Relaxed structures from a DFT study of the aqueous cleavage of the Ge-O bond of Ge(OH)3-OSiH3 (a cluster model of SiGe's oxide) by HCl; 3 further explicit waters, its parts already together

They can include metastable forms and fragments. Learned potentials proposed many of the starting structures.

The reactants' complex (1 Cl, 1 Ge, 13 H, 7 O and 1 Si atoms, singlet), relaxed in B3LYP-D4 in a continuum of water:
23
pbc="F F F"
O -0.017 1.768 -0.092
Ge -0.349 0.408 -1.219
O -1.971 -0.154 -0.827
O 0.924 -0.815 -1.174
O -0.39 1.037 -2.858
Si 0.385 0.765 -4.296
Cl 0.897 -2.681 1.33
O -0.406 1.027 2.389
O -1.734 -1.104 1.757
O 1.771 -0.157 2.931
H 0.866 2.159 -0.215
H -2.014 -0.531 0.086
H 0.904 -1.392 -0.366
H -0.23 1.674 -5.29
H 0.208 -0.644 -4.721
H 1.832 1.061 -4.167
H 1.6 -1.025 2.485
H -0.249 1.409 1.465
H -1.025 0.232 2.237
H -0.988 -1.753 1.684
H -2.412 -1.517 2.315
H 0.498 0.599 2.675
H 1.896 -0.367 3.87

The products' complex (1 Cl, 1 Ge, 13 H, 7 O and 1 Si atoms, singlet), relaxed in B3LYP-D4 in a continuum of water:
23
pbc="F F F"
O 2.331 1.299 1.239
Ge 0.819 0.491 0.85
O -0.093 1.257 -0.469
O -0.146 0.521 2.318
O -2.356 -0.927 1.739
Si -2.407 -2.58 1.866
Cl 1.213 -1.575 0.258
O 1.484 1.348 -2.684
O -2.678 0.314 -0.578
O 3.727 1.565 -1.039
H 2.907 1.4 0.428
H 0.423 1.3 -1.316
H -0.985 0.001 2.202
H -1.473 -2.961 2.949
H -3.776 -3.037 2.215
H -2.001 -3.215 0.588
H -2.556 -0.502 0.852
H 1.435 0.552 -3.238
H 1.342 2.09 -3.295
H -1.761 0.671 -0.654
H -2.776 -0.294 -1.327
H 4.322 0.817 -1.204
H 3.003 1.467 -1.699

An intermediate (1 Cl, 1 Ge, 13 H, 7 O and 1 Si atoms, singlet), relaxed in B3LYP-D4 in a continuum of water:
23
pbc="F F F"
O 0.943 1.692 0.493
Ge 1.192 0.423 -0.766
O 1.304 0.877 -2.498
O 1.523 -1.274 -0.246
O -0.633 0.101 -0.909
Si -1.621 0.158 -2.236
Cl 3.625 0.851 -0.571
O 0.066 -2.474 1.715
O -1.647 -0.622 1.345
O -0.712 1.37 2.627
H 1.803 2.054 0.766
H 2.216 1.112 -2.733
H 2.476 -1.391 -0.099
H -1.695 1.525 -2.804
H -1.177 -0.789 -3.288
H -2.969 -0.243 -1.762
H -1.362 0.16 1.954
H -0.223 -3.356 1.432
H 0.652 -2.136 0.99
H -1.041 -1.422 1.58
H -1.314 -0.338 0.421
H -1.316 2.125 2.701
H -0.091 1.595 1.888

An intermediate (1 Cl, 1 Ge, 13 H, 7 O and 1 Si atoms, singlet), relaxed in B3LYP-D4 in a continuum of water:
23
pbc="F F F"
O -0.285 -1.735 -0.578
Ge 1.076 -0.87 0.221
O 1.677 -1.43 1.811
O 1.545 0.749 -0.405
O -0.347 0.029 1.353
Si -0.57 -0.068 3.025
Cl 2.705 -1.912 -1.017
O -2.02 1.369 0.052
O 0.723 1.297 -3.012
O -1.652 0.077 -2.253
H -1.255 -0.66 -1.739
H 2.47 -1.983 1.727
H 1.085 1.453 0.082
H 0.589 0.52 3.726
H -1.786 0.735 3.287
H -0.787 -1.472 3.425
H 1.119 1.093 -2.134
H -1.046 0.604 0.812
H -1.746 2.297 -0.019
H 1.261 0.806 -3.652
H -0.866 0.519 -2.653
H -1.949 0.989 -0.871
H 0.059 -2.408 -1.189

An intermediate (1 Cl, 1 Ge, 13 H, 7 O and 1 Si atoms, singlet), relaxed in B3LYP-D4 in a continuum of water:
23
pbc="F F F"
O 0.522 0.112 1.525
Ge 1.227 0.384 -0.114
O 2.778 -0.358 -0.605
O 0.405 -1.304 -0.696
O 0.195 1.192 -1.317
Si -0.529 2.671 -1.431
Cl 2.272 2.379 0.573
O -2.192 -1.129 -0.82
O -2.253 0.363 1.449
O 1.074 -3.41 0.735
H 0.852 0.778 2.152
H 3.517 0.242 -0.412
H -0.608 -1.28 -0.756
H 0.402 3.69 -1.972
H -1.665 2.507 -2.369
H -1.04 3.12 -0.113
H -2.454 1.297 1.288
H -2.651 -1.97 -0.668
H -2.352 -0.588 -0.004
H -1.273 0.326 1.544
H 0.664 -2.107 -0.148
H 1.163 -3.167 1.671
H 1.949 -3.749 0.486
